Trigonal Ba3FeRuO8 from first principles

Ba3FeRuO8 was derived from Ba3Fe2O8 (R-3m; itself a constructed crystal) by replacing 50% of the Fe by Ru in an ordered pattern.

We optimised the atoms and lattice with plane-wave r2SCAN in VASP, keeping the symmetry. For comparison we relaxed it with PBEsol (VASP) and the machine-learned potential CHGNet 0.3.0.

Computing times, on virtual CPUs of a shared Intel Xeon server
Method | k-points | One run
r2SCAN (VASP) | 7×7×7 | not given
r2SCAN (GPAW) | 7×7×7 | 39 min on 8 CPUs
PBEsol (VASP) | 7×7×7 | not given
MS-B86bl (VASP) | 7×7×7 | not given
HSE06 (VASP) | 4×4×4 | not given
CHGNet 0.3.0 | n/a | under 1 s on 1 CPU
PBEsol+DMFT (w2dynamics) | 8×8×8 | not given
One run is the wall time to compute the 13-atom cell from scratch, at fixed geometry with those k-points, plus any analysis of its bands, orbitals and charges, which differs between methods. DMFT's k-points and times are for primitive cells, which can have fewer atoms, and one run covers its bands and all the iterations of its loop.

A machine-learned potential finds that this structure, once disturbed, distorts and gains at least 29 meV per atom. r2SCAN tends to overstate a metal's moments. The density of states is a broadened average over interpolated bands, and can be 20% or more from the value at the Fermi level itself. The spins were started parallel, and another order may lie lower. A review of the runs doubts the density of states, as the average over energy may be far from the value at the Fermi level itself, and can even change the other way.

Formation energy (eV/atom): r2SCAN gives −2.147, PBEsol gives −1.977
Spin moment per atom (μB): r2SCAN gives 0.43, PBEsol gives 0.37
Volume per atom (Å³): r2SCAN gives 16.12, PBEsol gives 15.58, CHGNet 0.3.0 gives 17.15
Density of states within 0.4 eV of E_F (states/eV per atom): r2SCAN gives 0.39, PBEsol gives 0.51

It has no band gap in r2SCAN, and the states at the Fermi level are mainly O p, Ru d and Fe d. Dynamical mean-field theory (PBEsol+DMFT in w2dynamics; U = 7.2 eV and J = 0.82 eV on Fe d; U = 4.8 eV and J = 0.62 eV on Ru d; a static U of 8 eV on O p) describes the paramagnet at 600 K. Such results depend on U and J, and some true Mott insulators stay metals. The paramagnet is a bad metal, in which d electrons of Ru and Fe scatter too strongly to form quasiparticles, so it has no mass enhancement. It has unscreened d moments of up to 3.6 μB.

At 0 K, CHGNet 0.3.0 finds it unstable, with imaginary vibration at the zone centre (down to 56i cm⁻¹).

The crystal is trigonal (R3m). Its primitive cell in POSCAR format:
Ba3FeRuO8
1.0
2.8812 4.9905 0
-2.8812 4.9905 0
0 -3.327 7.2892
O Ru Fe Ba
8 1 1 3
Direct
0.3255 0.3255 0.9766
0.6779 0.6779 0.0337
0.7285 0.2355 0.6924
0.2673 0.7704 0.3049
0.7285 0.7285 0.6924
0.2673 0.2673 0.3049
0.2355 0.7285 0.6924
0.7704 0.2673 0.3049
0.4062 0.4062 0.2186
0.5955 0.5955 0.7864
0.9922 0.9922 0.9766
0.2079 0.2079 0.6238
0.7975 0.7975 0.3925